Relaxed surfaces of MoAs2Se (P-1)

Miller indices refer to the conventional cell with roughly a = 6.3 Å, b = 6.5 Å, c = 8.5 Å, alpha = 79.0°, beta = 91.3°, gamma = 90.0°. A slab's termination, or an adsorbate's site, needn't be the most stable one. Unless it was free, the lattice is the bulk crystal's, which may come from another functional.

A (001) slab (16 As, 8 Mo and 8 Se atoms), relaxed in r2SCAN with the first 12 atoms held:
32
Lattice="6.4764 0 0 0.0021 6.3216 0 0 0 29.3882" pbc="T T F"
Mo 0.798 1.316 11.876
Mo 4.04 1.33 11.899
Mo 5.655 5.353 12.035
Mo 2.421 5.366 12.058
As 2.388 2.954 13.173
As 5.683 2.952 13.172
Se 0.792 6 13.816
Se 4.046 6.023 13.82
As 2.059 2.378 15.573
As 6.011 2.379 15.568
As 2.769 4.485 16.639
As 5.293 4.484 16.644
As 0.327 2.414 7.058
As 4.534 2.407 7.063
As 1.161 4.301 8.357
As 3.694 4.295 8.361
Se 5.649 0.645 10.119
Se 2.427 0.691 10.116
As 0.823 3.73 10.76
As 4.023 3.733 10.761
Se 0.793 0.809 18.372
Se 4.033 0.859 18.373
As 2.388 3.913 19.099
As 5.676 3.913 19.1
Mo 2.396 1.511 20.129
Mo 5.669 1.512 20.131
Mo 0.796 5.559 20.357
Mo 4.032 5.607 20.364
As 4.032 3.184 21.23
As 0.798 3.122 21.524
Se 2.402 6.254 22.125
Se 5.665 6.252 22.124

A (001) slab (32 As, 16 Mo and 16 Se atoms), relaxed in r2SCAN with the first 32 atoms held:
64
Lattice="6.4764 0 0 0.0043 12.6431 0 0 0 31.1409" pbc="T T F"
Mo 0.798 1.316 11.876
Mo 4.04 1.33 11.899
Mo 0.8 7.638 11.876
Mo 4.042 7.651 11.899
Mo 5.655 5.353 12.035
Mo 5.657 11.674 12.035
Mo 2.421 5.366 12.058
Mo 2.423 11.688 12.058
As 2.388 2.954 13.173
As 5.683 2.952 13.172
As 2.39 9.276 13.173
As 5.685 9.273 13.172
Se 0.792 6 13.816
Se 4.046 6.023 13.82
Se 0.794 12.322 13.816
Se 4.048 12.345 13.82
As 2.059 2.378 15.573
As 6.011 2.379 15.568
As 2.061 8.699 15.573
As 6.013 8.701 15.568
As 2.769 4.485 16.639
As 5.293 4.484 16.644
As 2.771 10.807 16.639
As 5.296 10.805 16.644
Se 0.782 0.84 18.391
Se 4.036 0.863 18.396
Se 0.784 7.161 18.391
Se 4.038 7.184 18.396
As 2.44 3.909 19.039
As 5.621 3.911 19.039
As 2.442 10.23 19.039
As 5.623 10.233 19.039
As 0.329 8.73 7.058
As 4.536 8.724 7.062
As 1.301 3.786 8.333
As 3.544 3.772 8.336
As 1.163 10.612 8.357
As 3.695 10.607 8.36
Se 2.428 0.671 10.123
Se 5.65 0.678 10.104
Se 2.43 7.003 10.12
Se 5.651 6.96 10.12
As 0.854 3.732 10.762
As 3.992 3.735 10.764
As 0.826 10.05 10.761
As 4.026 10.053 10.761
Mo 2.41 1.488 20.143
Mo 2.406 7.833 20.13
Mo 5.653 7.83 20.145
Mo 5.645 1.507 20.184
Mo 0.793 5.552 20.329
Mo 0.786 11.868 20.323
Mo 4.038 11.89 20.342
Mo 4.025 5.567 20.35
As 0.839 3.133 21.447
As 4.029 9.468 21.431
As 3.97 3.137 21.452
As 0.796 9.457 21.473
Se 2.4 6.238 22.102
Se 5.656 6.201 22.112
Se 2.403 12.511 22.096
Se 5.659 12.517 22.12
As 1.281 3.121 23.868
As 3.524 3.113 23.874

A (103) slab (40 As, 20 Mo and 20 Se atoms), relaxed in r2SCAN with the first 44 atoms held:
80
Lattice="6.4764 0 0 1.6149 20.8581 0 0 0 29.0966" pbc="T T F"
As 2.057 1.097 11.624
As 6.008 1.096 11.619
As 2.44 9.68 11.689
As 5.621 9.682 11.688
As 3.998 15.729 11.702
As 7.293 15.726 11.702
As 2.766 3.454 11.766
As 5.291 3.454 11.771
Mo 4.029 11.698 12.23
Mo 7.264 11.676 12.214
Se 0.782 6.606 12.313
Se 4.036 6.628 12.308
Se 2.4 12.977 13.592
Se 5.654 13 13.586
Mo 2.407 7.908 13.67
Mo 5.649 7.93 13.686
As 3.669 16.152 14.133
As 7.621 16.151 14.128
As 2.438 3.877 14.198
As 5.619 3.88 14.197
As 0.815 9.924 14.211
As 3.996 9.926 14.211
As 4.379 18.509 14.275
As 6.904 18.51 14.28
Mo 0.785 5.874 14.722
Mo 4.027 5.895 14.738
Se 0.78 0.803 14.822
Se 4.034 0.826 14.816
Se 2.398 7.175 16.1
Se 5.652 7.198 16.095
Mo 2.404 2.106 16.178
Mo 5.647 2.127 16.194
As 1.143 10.349 16.637
As 3.667 10.35 16.642
As 0.813 4.121 16.72
As 3.994 4.124 16.719
As 4.05 18.933 16.706
As 7.232 18.935 16.706
As 4.377 12.707 16.784
As 6.902 12.708 16.789
Mo 0.783 0.071 17.231
Mo 4.025 0.093 17.247
Se 2.392 15.859 17.33
Se 5.646 15.882 17.325
Se 4.041 18.395 7.361
Se 7.255 18.392 7.362
Mo 2.41 19.508 8.845
Mo 5.648 19.558 8.859
As 2.372 0.717 9.212
As 5.698 0.718 9.208
As 2.414 15.546 9.24
As 5.645 15.543 9.204
Se 4.037 12.423 9.78
Se 7.256 12.424 9.775
Mo 4.036 17.538 9.821
Mo 7.261 17.536 9.82
Mo 2.407 13.69 11.154
Mo 5.648 13.722 11.165
Se 2.409 18.788 11.229
Se 5.649 18.823 11.216
Se 2.396 1.361 18.617
Se 5.65 1.409 18.591
Mo 4.012 17.146 18.712
Mo 7.265 17.163 18.726
As 1.131 4.54 19.148
As 3.667 4.533 19.154
As 4.07 13.105 19.211
As 7.216 13.106 19.212
As 2.413 19.16 19.241
As 5.62 19.162 19.232
As 4.499 6.781 19.607
As 6.767 6.787 19.596
Mo 2.395 15.086 19.644
Mo 5.643 15.142 19.667
Se 4.006 16.267 21.141
Se 7.272 16.292 21.144
As 2.75 19.57 21.664
As 5.284 19.563 21.665
As 0.294 0.961 22.092
As 4.501 0.954 22.093

A (101) slab (24 As, 12 Mo and 12 Se atoms), relaxed in r2SCAN:
48
Lattice="6.4764 0 0 1.6106 10.5261 0 0 0 27.5962" pbc="T T F"
Se 5.642 1.746 7.24
Se 2.429 1.767 7.231
As 2.376 5.435 7.445
As 5.694 5.436 7.443
Mo 0.792 3.447 8.03
Mo 4.039 3.501 8.025
As 2.765 9.047 8.31
As 5.293 9.046 8.312
As 2.07 6.926 9.378
As 5.996 6.924 9.376
Mo 2.421 2.102 9.794
Mo 5.649 2.074 9.785
As 0.828 0.064 10.241
As 4.008 0.063 10.235
Se 0.788 3.855 10.472
Se 4.043 3.871 10.454
Se 4.033 8.189 12.267
Se 7.256 8.172 12.283
As 2.385 1.462 12.36
As 5.678 1.461 12.359
Mo 2.404 9.968 12.844
Mo 5.646 9.995 12.847
As 2.763 5.151 13.308
As 5.291 5.155 13.313
As 2.056 2.998 14.288
As 6.004 2.995 14.283
Mo 7.26 8.681 14.749
Mo 4.025 8.708 14.753
As 2.434 6.687 15.236
As 5.618 6.689 15.237
Se 2.396 10.487 15.329
Se 5.65 10.503 15.314
Se 0.776 4.278 17.142
Se 4.031 4.295 17.124
As 3.991 8.086 17.355
As 7.287 8.086 17.361
Mo 2.398 6.047 17.802
Mo 5.647 6.075 17.811
As 2.749 1.223 18.219
As 5.3 1.225 18.22
As 3.664 9.629 19.286
As 7.613 9.629 19.284
Mo 0.78 4.649 19.571
Mo 4.027 4.702 19.566
As 2.443 2.714 20.152
As 5.602 2.714 20.153
Se 2.39 6.382 20.365
Se 5.654 6.403 20.356

A (001) slab (32 As, 16 Mo and 16 Se atoms), relaxed in r2SCAN:
64
Lattice="6.4764 0 0 0.0043 12.6431 0 0 0 32.2117" pbc="T T F"
As 0.325 8.685 7.059
As 4.53 8.682 7.064
As 1.157 10.59 8.319
As 3.689 10.587 8.324
Se 2.418 0.687 10.069
Se 5.645 0.67 10.056
Se 5.641 6.909 10.127
Se 2.423 6.953 10.099
As 0.819 10.035 10.723
As 4.021 10.042 10.724
As 4.029 3.753 10.781
As 0.792 3.732 10.864
Mo 0.788 1.288 11.839
Mo 4.037 1.309 11.849
Mo 0.798 7.615 11.853
Mo 4.029 7.635 11.874
Mo 2.414 11.689 12.013
Mo 5.656 11.677 11.996
Mo 2.423 5.373 12.105
Mo 5.642 5.373 12.123
As 5.66 2.947 13.117
As 2.408 2.956 13.111
As 2.381 9.285 13.13
As 5.676 9.282 13.132
Se 0.791 12.305 13.783
Se 4.041 12.332 13.777
Se 0.798 6.037 13.86
Se 4.027 6.071 13.87
As 2.059 8.755 15.55
As 6.005 8.754 15.547
As 2.043 2.351 15.588
As 6.033 2.351 15.59
As 2.787 10.833 16.624
As 5.273 10.833 16.622
As 2.77 4.43 16.662
As 5.301 4.431 16.664
Se 0.802 7.113 18.342
Se 0.789 0.853 18.435
Se 4.038 0.88 18.429
Se 4.031 7.148 18.351
As 2.448 3.9 19.082
As 5.63 3.902 19.08
As 2.421 10.229 19.101
As 5.646 10.237 19.095
Mo 2.407 7.811 20.107
Mo 5.664 7.811 20.089
Mo 2.415 1.496 20.198
Mo 5.65 1.508 20.216
Mo 0.801 5.549 20.338
Mo 4.032 5.569 20.359
Mo 0.793 11.875 20.363
Mo 4.041 11.896 20.373
As 4.038 9.452 21.348
As 0.801 9.432 21.431
As 0.809 3.142 21.488
As 4.01 3.149 21.489
Se 2.407 6.232 22.113
Se 5.665 6.275 22.085
Se 2.412 12.497 22.143
Se 5.661 12.514 22.156
As 1.141 2.597 23.887
As 3.673 2.595 23.892
As 0.3 4.502 25.147
As 4.505 4.499 25.153
